Relaxed point defects in BaTi2O5 (Pnma)

Each is one defect in a periodic cell, named by the atoms that it adds and removes. Nearby atoms may have rearranged, and its site needn't be the most stable one. Unless it was free, the lattice is the bulk crystal's, which may come from another functional.

O in place of one Ba atom (Ba11O61Ti24, charge +2), loosely relaxed in r2SCAN:
96
Lattice="-10.3043 0 0 0 0 -10.9147 0 -11.7555 0" pbc="T T T"
O -6.803 -10.769 -10.205
O -6.914 -6.866 -10.185
O -6.864 -2.945 -10.194
O -1.113 -1.043 -10.155
O -1.029 -4.865 -10.075
O -3.165 -10.777 -9.957
O -3.023 -6.911 -9.976
O -3.13 -2.962 -9.983
Ti -6.71 -8.859 -9.95
Ti -6.625 -4.902 -9.948
Ti -6.638 -0.966 -9.932
O -0.973 -9.016 -9.695
Ti -3.137 -8.843 -9.703
Ti -2.752 -4.894 -9.748
Ti -2.793 -0.993 -9.732
O -4.984 -8.804 -9.308
O -4.983 -4.931 -9.318
O -5 -1.002 -9.284
Ba -9.69 -6.759 -9.061
Ba -9.772 -2.797 -9.047
O -0.294 -9.783 -8.767
O -7.805 -8.78 -8.514
O -7.823 -4.872 -8.532
O -7.777 -1.008 -8.502
O -2.736 -4.947 -7.816
O -2.734 -1.004 -7.818
O -2.914 -8.821 -7.726
O -0.032 -8.956 -7.576
Ba -4.699 -2.948 -7.358
Ba -4.748 -10.867 -7.305
Ba -4.766 -6.809 -7.341
O -10.13 -4.855 -7.15
O -10.096 -1.024 -7
Ti -7.874 -8.851 -6.614
Ti -7.976 -4.884 -6.595
Ti -7.978 -0.941 -6.625
Ti -1.638 -8.858 -6.469
Ti -1.452 -4.889 -6.49
Ti -1.455 -0.968 -6.477
O -8.323 -6.888 -6.409
O -8.263 -2.939 -6.354
O -8.202 -10.772 -6.333
O -1.719 -10.77 -6.209
O -6.176 -8.816 -6.222
O -1.583 -6.917 -6.225
O -6.247 -4.897 -6.23
O -1.714 -2.952 -6.231
O -6.24 -1.022 -6.208
O -8.699 -8.822 -4.81
O -4.028 -6.812 -4.701
O -8.599 -4.917 -4.707
O -4.06 -2.964 -4.663
O -8.571 -0.973 -4.667
O -4.066 -10.837 -4.65
O -2.095 -8.834 -4.588
O -1.971 -4.912 -4.574
O -1.995 -0.996 -4.566
Ti -8.82 -6.878 -4.473
Ti -8.795 -2.928 -4.457
Ti -8.796 -10.777 -4.448
Ti -2.335 -10.824 -4.311
Ti -2.301 -6.842 -4.34
Ti -2.331 -2.953 -4.336
O -0.151 -10.764 -3.825
O -0.141 -6.891 -3.789
O -0.136 -2.938 -3.825
Ba -5.538 -8.82 -3.55
Ba -5.628 -4.917 -3.549
Ba -5.62 -0.99 -3.538
O -7.507 -10.712 -3.132
O -7.561 -6.923 -3.107
O -7.545 -2.961 -3.096
O -2.395 -10.79 -2.389
O -2.405 -6.894 -2.412
O -2.418 -2.951 -2.399
Ba -0.462 -8.859 -1.87
Ba -0.469 -4.887 -1.902
Ba -0.452 -0.989 -1.866
O -5.228 -10.721 -1.65
O -5.227 -6.909 -1.612
O -5.261 -2.984 -1.647
Ti -7.51 -10.793 -1.18
Ti -7.528 -6.863 -1.162
Ti -7.488 -2.947 -1.159
O -9.217 -10.79 -0.952
Ti -3.616 -10.835 -1.002
Ti -3.592 -6.838 -1.001
Ti -3.634 -2.951 -1.004
O -7.157 -0.986 -0.951
O -7.226 -8.816 -0.903
O -7.165 -4.92 -0.948
O -9.26 -6.86 -0.835
O -9.213 -2.959 -0.83
O -3.228 -8.835 -0.683
O -3.338 -4.925 -0.742
O -3.428 -0.993 -0.749

O in place of one Ba atom (Ba11O61Ti24, charge -2), loosely relaxed in r2SCAN:
96
Lattice="-10.3043 0 0 0 0 -10.9147 0 -11.7555 0" pbc="T T T"
O -1.194 -8.791 -10.693
O -6.792 -10.792 -10.178
O -6.897 -6.88 -10.157
O -6.905 -2.964 -10.151
O -1.057 -1.086 -10.15
O -1.006 -4.915 -10.064
O -3.149 -10.791 -10.003
O -3.092 -6.895 -9.978
O -3.128 -2.977 -10
Ti -6.63 -8.87 -9.895
Ti -6.642 -4.921 -9.903
Ti -6.638 -0.977 -9.893
Ti -2.741 -4.933 -9.784
Ti -2.739 -0.994 -9.781
Ti -2.853 -8.874 -9.691
O -1.003 -9.074 -9.28
O -5.008 -4.93 -9.277
O -5.005 -1.019 -9.259
O -4.981 -8.825 -9.247
Ba -9.754 -6.956 -9.03
Ba -9.777 -2.853 -8.984
O -7.796 -8.805 -8.485
O -7.871 -4.915 -8.516
O -7.806 -1.029 -8.488
O -2.69 -1.013 -7.852
O -2.728 -4.91 -7.849
O -2.901 -8.825 -7.718
Ba -4.617 -2.939 -7.386
Ba -4.673 -10.813 -7.337
Ba -4.688 -6.876 -7.341
O -10.158 -4.934 -7.095
O -10.101 -1.044 -6.968
O -10.116 -8.722 -6.912
Ti -7.94 -8.869 -6.592
Ti -7.9 -4.889 -6.585
Ti -7.92 -0.968 -6.603
Ti -1.489 -8.856 -6.473
Ti -1.487 -4.925 -6.47
Ti -1.448 -0.964 -6.466
O -8.181 -6.854 -6.351
O -8.251 -2.953 -6.355
O -8.198 -10.795 -6.3
O -6.164 -4.864 -6.273
O -1.762 -10.798 -6.201
O -6.202 -8.847 -6.22
O -1.805 -6.863 -6.221
O -1.751 -2.964 -6.21
O -6.18 -1.017 -6.248
O -8.484 -4.899 -4.696
O -8.475 -1.009 -4.656
O -4.089 -10.8 -4.622
O -8.536 -8.825 -4.638
O -1.99 -8.836 -4.56
O -4.106 -6.875 -4.618
O -4.092 -2.959 -4.641
Ti -8.759 -6.862 -4.48
O -2.043 -4.92 -4.54
O -2.034 -1 -4.548
Ti -8.752 -10.817 -4.441
Ti -8.782 -2.942 -4.445
Ti -2.355 -10.808 -4.323
Ti -2.366 -6.877 -4.341
Ti -2.355 -2.957 -4.339
O -0.111 -10.868 -3.861
O -0.107 -6.789 -3.882
O -0.114 -2.959 -3.812
Ba -5.628 -8.847 -3.515
Ba -5.643 -4.9 -3.54
Ba -5.647 -1.004 -3.544
O -7.502 -10.789 -3.079
O -7.543 -6.866 -3.066
O -7.553 -2.971 -3.048
O -2.387 -10.735 -2.385
O -2.392 -6.952 -2.391
O -2.401 -2.956 -2.397
Ba -0.294 -8.841 -2.154
Ba -0.51 -4.921 -1.893
Ba -0.487 -0.971 -1.857
O -5.26 -10.851 -1.684
O -5.256 -6.813 -1.646
O -5.26 -2.979 -1.626
Ti -7.5 -10.809 -1.127
Ti -7.486 -6.876 -1.125
Ti -7.517 -2.963 -1.112
Ti -3.644 -10.771 -1.011
Ti -3.625 -6.921 -0.995
Ti -3.624 -2.955 -0.994
O -9.213 -10.79 -0.944
O -7.155 -8.83 -0.904
O -7.166 -4.917 -0.901
O -7.181 -1.017 -0.901
O -9.222 -6.859 -0.843
O -3.31 -4.932 -0.76
O -9.252 -2.981 -0.815
O -3.376 -0.999 -0.766
O -3.603 -8.838 -0.725

O in place of one Ba atom (Ba11O61Ti24, charge -4), loosely relaxed in r2SCAN:
96
Lattice="-10.3043 0 0 0 0 -10.9147 0 -11.7555 0" pbc="T T T"
O -1.276 -8.056 -10.601
O -6.89 -10.808 -10.2
O -6.875 -6.873 -10.158
O -6.974 -2.949 -10.16
O -1.031 -1.163 -10.203
O -3.021 -10.8 -10.038
O -1.06 -4.948 -10.041
O -3.157 -2.963 -9.994
Ti -6.657 -8.882 -9.915
O -3.362 -6.804 -9.939
Ti -6.675 -4.899 -9.907
Ti -6.68 -0.966 -9.896
Ti -2.806 -4.951 -9.764
Ti -2.703 -0.993 -9.801
Ti -2.583 -8.845 -9.682
O -5.041 -8.923 -9.303
O -5.066 -4.809 -9.256
O -5.046 -0.976 -9.27
Ba -9.766 -7.015 -9.033
Ba -9.784 -2.898 -8.979
O -0.997 -9.586 -8.686
O -7.805 -8.801 -8.477
O -7.884 -4.931 -8.51
O -7.827 -1.037 -8.474
O -2.684 -1.02 -7.876
O -2.985 -8.572 -7.773
O -2.771 -4.907 -7.831
Ba -4.605 -10.772 -7.363
Ba -4.834 -6.857 -7.409
Ba -4.607 -2.905 -7.37
O -10.143 -4.939 -7.102
Ti -1.326 -9.111 -6.997
O -10.101 -1.066 -6.974
O -9.93 -8.545 -6.712
Ti -7.951 -8.875 -6.596
Ti -7.904 -4.9 -6.562
Ti -7.939 -0.964 -6.584
Ti -1.49 -4.989 -6.47
Ti -1.452 -1.017 -6.467
O -8.25 -10.798 -6.286
O -8.011 -6.832 -6.29
O -8.264 -2.942 -6.339
O -1.776 -10.816 -6.244
O -6.178 -8.917 -6.241
O -1.715 -6.849 -6.23
O -6.17 -4.766 -6.247
O -1.762 -2.961 -6.228
O -6.194 -0.975 -6.244
O -4.111 -6.872 -4.725
O -8.539 -4.908 -4.697
O -4.084 -10.843 -4.644
O -8.4 -8.842 -4.566
O -2.02 -4.914 -4.552
O -4.079 -2.949 -4.639
O -8.507 -1.008 -4.64
O -1.985 -1.008 -4.568
Ti -8.741 -6.906 -4.461
Ti -8.754 -10.786 -4.421
O -2.113 -8.864 -4.443
Ti -2.361 -6.975 -4.429
Ti -8.783 -2.956 -4.444
Ti -2.332 -2.971 -4.351
Ti -2.342 -10.728 -4.333
O -0.118 -10.8 -3.865
O -0.08 -6.871 -3.829
O -0.114 -2.975 -3.802
Ba -5.592 -8.831 -3.575
Ba -5.551 -4.936 -3.533
Ba -5.609 -1.02 -3.538
O -7.455 -10.839 -3.095
O -7.496 -6.821 -3.078
O -7.525 -2.99 -3.07
O -2.396 -10.818 -2.384
O -2.447 -6.893 -2.439
O -2.404 -2.945 -2.398
Ba -0.46 -8.811 -1.996
Ba -0.577 -4.972 -1.897
Ba -0.486 -0.987 -1.919
O -5.267 -10.835 -1.66
O -5.232 -6.871 -1.629
O -5.265 -2.971 -1.615
Ti -7.516 -10.803 -1.163
Ti -7.451 -6.876 -1.143
Ti -7.53 -2.968 -1.134
O -9.238 -10.773 -1.016
Ti -3.635 -10.774 -0.997
Ti -3.596 -6.952 -0.967
Ti -3.623 -2.967 -0.984
O -7.167 -8.834 -0.939
O -9.179 -6.835 -0.866
O -7.133 -4.91 -0.916
O -9.267 -3.02 -0.856
O -7.218 -1.021 -0.922
O -3.326 -4.911 -0.776
O -3.392 -1.009 -0.753
O -3.493 -8.877 -0.718

O in place of one Ba atom (Ba11O61Ti24, charge +1, atomic moments summing to 0.9 μB), loosely relaxed in r2SCAN:
96
Lattice="-10.3043 0 0 0 0 -10.9147 0 -11.7555 0" pbc="T T T"
O -6.792 -10.756 -10.209
O -6.938 -6.865 -10.181
O -6.872 -2.946 -10.196
O -1.1 -1.024 -10.153
O -1.016 -4.856 -10.07
O -3.17 -10.756 -9.957
Ti -6.74 -8.861 -9.953
O -2.996 -6.924 -9.979
O -3.122 -2.966 -9.989
Ti -6.626 -4.893 -9.945
Ti -6.627 -0.966 -9.921
Ti -2.737 -4.883 -9.752
O -0.886 -9.154 -9.703
Ti -3.21 -8.842 -9.706
Ti -2.77 -0.997 -9.742
O -5.005 -8.775 -9.305
O -4.987 -4.946 -9.319
O -5.001 -0.996 -9.271
Ba -9.686 -6.744 -9.037
Ba -9.751 -2.776 -9.035
O -0.225 -9.81 -8.766
O -7.825 -8.781 -8.51
O -7.821 -4.876 -8.528
O -7.761 -1.005 -8.493
O -2.724 -4.958 -7.82
O -2.719 -0.998 -7.828
O -2.889 -8.814 -7.746
O -0.034 -9.016 -7.591
Ba -4.673 -2.948 -7.365
Ba -4.734 -10.88 -7.302
Ba -4.757 -6.786 -7.331
O -10.129 -4.855 -7.158
O -10.095 -1.003 -7.011
Ti -7.851 -8.858 -6.598
Ti -7.96 -4.862 -6.582
Ti -7.933 -0.951 -6.607
Ti -1.442 -4.869 -6.489
Ti -1.435 -0.977 -6.482
Ti -1.657 -8.851 -6.44
O -8.319 -6.89 -6.419
O -8.167 -10.769 -6.324
O -8.27 -2.939 -6.348
O -1.721 -10.758 -6.212
O -6.147 -8.804 -6.223
O -1.557 -6.929 -6.223
O -6.23 -4.89 -6.235
O -1.724 -2.952 -6.233
O -6.202 -1.033 -6.218
O -8.696 -8.821 -4.822
O -4.034 -6.791 -4.706
O -8.585 -4.923 -4.711
O -4.069 -2.969 -4.651
O -8.539 -0.974 -4.663
O -4.085 -10.848 -4.65
O -2.134 -8.83 -4.595
O -1.966 -4.911 -4.581
O -2.002 -0.995 -4.57
Ti -8.798 -10.794 -4.451
Ti -8.823 -6.873 -4.482
Ti -8.806 -2.92 -4.45
Ti -2.356 -10.84 -4.322
Ti -2.313 -6.824 -4.343
Ti -2.342 -2.947 -4.34
O -0.149 -10.764 -3.833
O -0.139 -6.893 -3.796
O -0.134 -2.94 -3.811
Ba -5.537 -8.811 -3.545
Ba -5.656 -4.912 -3.547
Ba -5.66 -1.005 -3.547
O -7.525 -10.693 -3.113
O -7.577 -6.929 -3.094
O -7.557 -2.972 -3.08
O -2.405 -10.777 -2.4
O -2.412 -6.893 -2.421
O -2.426 -2.957 -2.398
Ba -0.466 -8.857 -1.942
Ba -0.48 -4.882 -1.912
Ba -0.47 -0.988 -1.877
O -5.226 -10.722 -1.66
O -5.225 -6.909 -1.602
O -5.263 -2.986 -1.646
Ti -7.539 -10.795 -1.168
Ti -7.554 -6.859 -1.15
Ti -7.511 -2.94 -1.147
Ti -3.619 -10.839 -1.008
Ti -3.585 -6.833 -1.002
Ti -3.64 -2.951 -1.004
O -9.243 -10.78 -0.942
O -7.249 -8.812 -0.899
O -7.187 -4.922 -0.943
O -7.17 -0.98 -0.947
O -9.287 -6.868 -0.82
O -9.236 -2.951 -0.828
O -3.42 -0.99 -0.753
O -3.239 -8.835 -0.685
O -3.333 -4.93 -0.74

O in place of one Ba atom (Ba11O61Ti24, charge -1, atomic moments summing to 0.9 μB), loosely relaxed in r2SCAN:
96
Lattice="-10.3043 0 0 0 0 -10.9147 0 -11.7555 0" pbc="T T T"
O -1.043 -8.589 -10.259
O -6.78 -10.782 -10.185
O -6.902 -2.956 -10.162
O -1.101 -1.06 -10.18
O -6.897 -6.872 -10.143
O -1.014 -4.943 -10.069
O -3.262 -10.825 -10.014
O -3.132 -6.896 -10.004
O -3.123 -2.987 -10.021
Ti -6.637 -8.87 -9.907
Ti -6.634 -4.903 -9.901
Ti -6.643 -0.975 -9.889
Ti -2.746 -4.946 -9.785
Ti -2.778 -1.029 -9.787
Ti -2.99 -8.93 -9.703
O -0.967 -9.716 -9.544
O -4.94 -8.824 -9.275
O -5.004 -4.916 -9.272
O -5.019 -1.036 -9.236
Ba -9.795 -2.822 -8.998
Ba -9.662 -6.864 -8.942
O -7.778 -8.805 -8.497
O -7.856 -4.886 -8.505
O -7.811 -1.021 -8.486
O -2.719 -4.92 -7.852
O -2.697 -1.014 -7.865
O -2.755 -8.769 -7.834
Ba -4.629 -2.954 -7.36
Ba -4.654 -10.829 -7.315
Ba -4.674 -6.849 -7.34
O -10.147 -4.896 -7.087
O -10.12 -8.744 -7.017
O -10.104 -1.034 -6.972
Ti -7.92 -8.868 -6.588
Ti -7.897 -4.872 -6.566
Ti -7.925 -0.953 -6.6
Ti -1.454 -8.843 -6.465
Ti -1.481 -4.903 -6.468
Ti -1.453 -0.959 -6.476
O -8.204 -6.854 -6.358
O -8.198 -10.783 -6.297
O -6.179 -8.844 -6.251
O -6.163 -4.878 -6.252
O -8.239 -2.94 -6.342
O -1.785 -10.774 -6.225
O -1.759 -6.862 -6.215
O -1.764 -2.952 -6.219
O -6.184 -0.989 -6.245
O -8.53 -8.818 -4.673
O -8.503 -4.899 -4.689
O -8.496 -0.989 -4.652
O -4.093 -10.788 -4.619
O -1.982 -8.829 -4.554
O -4.09 -6.874 -4.632
O -4.09 -2.946 -4.629
O -2.022 -0.984 -4.563
Ti -8.767 -6.858 -4.467
O -2.031 -4.909 -4.548
Ti -8.772 -10.803 -4.435
Ti -8.788 -2.928 -4.442
Ti -2.355 -10.798 -4.33
Ti -2.353 -6.866 -4.344
Ti -2.355 -2.943 -4.339
O -0.127 -10.814 -3.855
O -0.107 -6.827 -3.851
O -0.122 -2.95 -3.819
Ba -5.649 -8.818 -3.547
Ba -5.636 -4.905 -3.53
Ba -5.662 -1.02 -3.541
O -7.529 -10.769 -3.067
O -7.559 -6.864 -3.049
O -7.561 -2.966 -3.048
O -2.382 -10.782 -2.394
O -2.379 -6.921 -2.396
O -2.403 -2.951 -2.395
Ba -0.394 -8.833 -2.068
Ba -0.497 -4.904 -1.903
Ba -0.467 -0.986 -1.877
O -5.263 -10.779 -1.698
O -5.251 -6.894 -1.625
O -5.277 -2.99 -1.636
Ti -7.532 -10.797 -1.123
Ti -7.515 -6.87 -1.109
Ti -7.518 -2.955 -1.116
Ti -3.653 -10.827 -1.036
Ti -3.612 -6.896 -1.004
Ti -3.639 -2.971 -1.014
O -9.243 -10.761 -0.928
O -7.187 -8.824 -0.878
O -7.169 -4.92 -0.901
O -7.194 -0.997 -0.906
O -9.248 -6.87 -0.809
O -3.338 -4.94 -0.775
O -9.25 -2.976 -0.809
O -3.432 -1.01 -0.783
O -3.364 -8.865 -0.728

O in place of one Ba atom (Ba11O61Ti24, charge -3, atomic moments summing to 0.9 μB), loosely relaxed in r2SCAN:
96
Lattice="-10.3043 0 0 0 0 -10.9147 0 -11.7555 0" pbc="T T T"
O -1.083 -8.378 -10.357
O -6.861 -10.805 -10.198
O -6.909 -6.866 -10.16
O -6.964 -2.954 -10.173
O -1.051 -1.14 -10.201
O -1.019 -4.938 -10.073
O -3.113 -10.81 -10.011
O -3.194 -6.852 -9.969
O -3.139 -2.974 -10.017
Ti -6.648 -8.88 -9.929
Ti -6.661 -4.896 -9.921
Ti -6.664 -0.973 -9.905
Ti -2.757 -4.957 -9.787
Ti -2.725 -1.002 -9.801
Ti -2.687 -8.898 -9.58
O -5.001 -8.876 -9.364
O -5.035 -4.856 -9.3
O -5.032 -1.014 -9.282
Ba -9.704 -6.958 -8.977
Ba -9.772 -2.87 -9.008
O -1.171 -9.603 -8.62
O -7.77 -8.795 -8.472
O -7.845 -4.906 -8.496
O -7.803 -1.037 -8.474
O -2.754 -4.911 -7.854
O -2.696 -1.026 -7.877
O -3.088 -8.64 -7.679
Ba -4.66 -10.805 -7.361
Ba -4.86 -6.841 -7.407
Ba -4.615 -2.922 -7.377
O -10.143 -4.915 -7.115
O -10.099 -1.068 -6.991
O -9.987 -8.588 -6.775
Ti -1.424 -8.935 -6.729
Ti -7.941 -8.877 -6.591
Ti -7.908 -4.883 -6.554
Ti -7.94 -0.961 -6.589
Ti -1.485 -4.956 -6.491
Ti -1.449 -0.988 -6.489
O -8.235 -10.793 -6.287
O -1.752 -10.802 -6.255
O -1.711 -6.863 -6.273
O -8.076 -6.834 -6.308
O -8.266 -2.94 -6.334
O -6.183 -8.895 -6.238
O -6.176 -4.784 -6.218
O -1.762 -2.961 -6.235
O -6.2 -0.994 -6.224
O -4.079 -10.812 -4.653
O -2.037 -8.852 -4.657
O -4.092 -6.875 -4.708
O -8.561 -4.906 -4.692
O -8.426 -8.833 -4.597
O -2.014 -4.927 -4.578
O -4.075 -2.952 -4.644
O -8.531 -0.998 -4.644
O -2 -0.994 -4.581
Ti -8.758 -6.895 -4.458
Ti -8.76 -10.79 -4.419
Ti -2.338 -10.75 -4.359
Ti -2.347 -6.938 -4.426
Ti -2.332 -2.961 -4.362
Ti -8.791 -2.941 -4.446
O -0.12 -10.78 -3.848
O -0.101 -6.888 -3.835
O -0.129 -2.963 -3.815
Ba -5.633 -8.832 -3.579
Ba -5.565 -4.923 -3.519
Ba -5.596 -1.007 -3.527
O -7.463 -10.828 -3.092
O -7.517 -6.823 -3.071
O -7.524 -2.979 -3.081
O -2.435 -6.928 -2.452
O -2.399 -10.773 -2.418
O -2.408 -2.96 -2.41
Ba -0.456 -8.828 -1.952
Ba -0.548 -4.949 -1.93
Ba -0.507 -0.988 -1.916
O -5.245 -10.767 -1.653
O -5.242 -6.908 -1.617
O -5.262 -2.976 -1.619
Ti -7.522 -10.806 -1.157
Ti -7.493 -6.872 -1.134
Ti -7.526 -2.96 -1.147
O -9.24 -10.803 -1.005
Ti -3.619 -10.753 -1.001
Ti -3.601 -6.947 -0.983
Ti -3.62 -2.965 -0.997
O -7.205 -8.831 -0.929
O -9.223 -6.831 -0.858
O -7.147 -4.912 -0.927
O -9.262 -2.995 -0.871
O -7.186 -1.015 -0.932
O -3.322 -4.935 -0.786
O -3.383 -0.996 -0.781
O -3.34 -8.853 -0.714

O in place of one Ti atom (Ba12O61Ti23, charge -2), loosely relaxed in r2SCAN:
96
Lattice="-10.3043 0 0 0 0 -10.9147 0 -11.7555 0" pbc="T T T"
O -6.83 -6.837 -10.199
O -6.829 -2.96 -10.199
O -6.894 -10.776 -10.118
O -3.149 -10.776 -10.051
O -1.047 -8.831 -10.066
O -1.06 -4.898 -10.14
O -1.049 -0.966 -10.063
O -3.106 -6.868 -10.032
O -3.107 -2.93 -10.032
Ti -6.652 -8.79 -9.91
Ti -6.614 -4.898 -9.933
Ti -6.653 -1.006 -9.909
Ti -2.782 -8.835 -9.787
Ti -2.786 -4.899 -9.814
Ti -2.784 -0.962 -9.786
O -4.992 -8.801 -9.298
O -4.981 -4.898 -9.275
O -4.992 -0.995 -9.297
Ba -9.806 -6.855 -8.953
Ba -9.806 -2.938 -8.953
Ba -9.737 -10.778 -8.925
O -7.882 -8.712 -8.575
O -7.877 -4.897 -8.59
O -7.882 -1.083 -8.574
O -2.712 -8.865 -7.851
O -2.719 -4.897 -7.877
O -2.714 -0.932 -7.85
Ba -4.753 -10.778 -7.405
Ba -4.622 -6.865 -7.38
Ba -4.625 -2.929 -7.379
O -10.22 -4.897 -7.099
O -10.158 -8.835 -7.05
O -10.159 -0.962 -7.049
O -8.007 -10.775 -6.713
Ti -7.866 -4.897 -6.638
Ti -7.881 -8.896 -6.548
O -8.302 -6.785 -6.482
Ti -1.532 -4.898 -6.465
O -8.301 -3.007 -6.48
Ti -7.883 -0.899 -6.545
Ti -1.492 -8.835 -6.447
Ti -1.492 -0.961 -6.446
O -6.115 -8.766 -6.332
O -6.123 -4.898 -6.315
O -6.118 -1.029 -6.327
O -1.744 -10.776 -6.158
O -1.803 -6.871 -6.228
O -1.803 -2.926 -6.227
O -8.298 -8.59 -4.761
O -8.306 -1.199 -4.758
O -4.181 -10.775 -4.658
O -8.433 -4.897 -4.745
O -4.12 -6.899 -4.62
O -2.093 -4.899 -4.559
O -4.12 -2.898 -4.62
O -2.041 -8.841 -4.534
Ti -8.794 -6.826 -4.534
Ti -8.795 -2.967 -4.533
O -2.044 -0.957 -4.534
Ti -2.475 -10.777 -4.328
Ti -2.388 -6.872 -4.331
Ti -2.388 -2.925 -4.331
O -8.987 -10.761 -3.93
O -0.15 -6.849 -3.892
O -0.151 -2.948 -3.891
Ba -5.844 -8.829 -3.612
Ba -5.661 -4.897 -3.56
Ba -5.844 -0.969 -3.611
O -10.244 -10.787 -3.334
O -7.783 -10.777 -2.959
O -7.619 -6.766 -3.028
O -7.619 -3.028 -3.028
O -2.418 -10.777 -2.417
O -2.412 -6.829 -2.395
O -2.413 -2.971 -2.395
Ba -0.455 -4.897 -1.968
Ba -0.491 -8.756 -1.865
Ba -0.495 -1.048 -1.856
O -5.324 -10.776 -1.692
O -5.283 -6.905 -1.684
O -5.284 -2.892 -1.684
Ti -7.62 -10.778 -1.058
Ti -7.544 -6.839 -1.139
Ti -7.543 -2.957 -1.139
Ti -3.685 -10.776 -1.049
Ti -3.662 -6.874 -1.027
Ti -3.663 -2.924 -1.027
O -7.256 -8.809 -0.887
O -7.153 -4.898 -0.921
O -7.254 -0.988 -0.886
O -3.37 -8.827 -0.784
O -9.267 -6.81 -0.761
O -3.448 -4.899 -0.769
O -9.266 -2.988 -0.76
O -3.369 -0.97 -0.784
O -9.323 -10.777 -0.686

O in place of one Ti atom (Ba12O61Ti23, charge -4), loosely relaxed in r2SCAN:
96
Lattice="-10.3043 0 0 0 0 -10.9147 0 -11.7555 0" pbc="T T T"
O -6.867 -6.841 -10.164
O -6.827 -2.967 -10.17
O -6.917 -10.776 -10.069
O -1.006 -8.8 -10.114
O -1.016 -4.897 -10.1
O -0.988 -0.972 -10.095
O -3.063 -10.749 -9.969
O -3.08 -6.831 -10.006
O -3.07 -2.922 -9.99
Ti -6.664 -8.837 -9.874
Ti -6.617 -4.898 -9.91
Ti -6.619 -0.961 -9.892
Ti -2.725 -8.794 -9.786
Ti -2.749 -4.878 -9.795
Ti -2.703 -0.947 -9.688
O -4.972 -4.899 -9.272
O -4.956 -0.968 -9.283
O -5.022 -8.801 -9.234
Ba -9.682 -10.782 -9.02
Ba -9.779 -2.942 -8.955
Ba -9.799 -6.866 -8.942
O -7.875 -4.907 -8.553
O -7.825 -1.105 -8.554
O -7.895 -8.708 -8.531
O -2.714 -8.731 -7.871
O -2.697 -4.861 -7.845
O -2.623 -0.934 -7.828
Ba -4.649 -6.843 -7.366
Ba -4.589 -2.902 -7.38
Ba -4.683 -10.76 -7.331
O -10.105 -0.999 -7.212
O -10.191 -4.902 -7.069
O -10.198 -8.88 -7.041
O -7.998 -10.782 -6.716
Ti -7.875 -4.882 -6.604
Ti -7.924 -8.928 -6.497
Ti -7.865 -0.886 -6.521
Ti -1.536 -8.821 -6.433
O -8.292 -6.803 -6.43
Ti -1.505 -4.849 -6.424
O -8.298 -3 -6.439
O -6.169 -8.741 -6.254
O -6.131 -4.881 -6.315
O -6.091 -1.016 -6.345
Ti -1.314 -0.836 -6.298
O -2.056 -10.695 -6.223
O -1.799 -6.837 -6.206
O -1.725 -2.892 -6.157
O -0.047 -11.736 -5.082
O -8.463 -8.674 -4.704
O -8.407 -4.892 -4.704
O -8.173 -1.197 -4.701
O -4.311 -10.691 -4.565
O -4.136 -6.829 -4.607
O -4.169 -3.043 -4.642
O -2.086 -8.773 -4.53
Ti -8.774 -6.837 -4.521
O -2.051 -4.884 -4.522
Ti -8.742 -2.944 -4.49
O -2.386 -0.973 -4.52
Ti -2.544 -10.747 -4.294
Ti -2.403 -6.835 -4.322
Ti -2.446 -2.889 -4.333
O -0.547 -10.983 -3.964
O -0.127 -6.798 -3.896
O -0.094 -2.9 -3.854
Ba -5.783 -0.951 -3.579
Ba -5.851 -8.838 -3.529
Ba -5.689 -4.904 -3.512
O -7.614 -6.805 -3.011
O -7.58 -3.043 -2.984
O -7.52 -10.769 -2.915
O -2.434 -10.65 -2.362
O -2.364 -6.88 -2.377
O -2.391 -2.944 -2.39
Ba -0.234 -8.917 -2.205
Ba -0.461 -0.955 -1.957
Ba -0.477 -4.894 -1.949
O -5.251 -6.847 -1.642
O -5.236 -2.905 -1.628
O -5.272 -10.8 -1.508
Ti -7.558 -10.796 -1.176
Ti -7.55 -6.861 -1.102
Ti -7.541 -2.943 -1.101
Ti -3.629 -10.767 -0.953
Ti -3.618 -6.87 -1.008
Ti -3.608 -2.884 -0.993
O -7.229 -8.8 -0.869
O -7.176 -4.907 -0.889
O -7.219 -1.009 -0.867
O -9.324 -10.793 -0.791
O -9.287 -6.858 -0.792
O -3.354 -4.881 -0.757
O -9.276 -2.96 -0.771
O -3.302 -0.96 -0.75
O -3.433 -8.791 -0.707
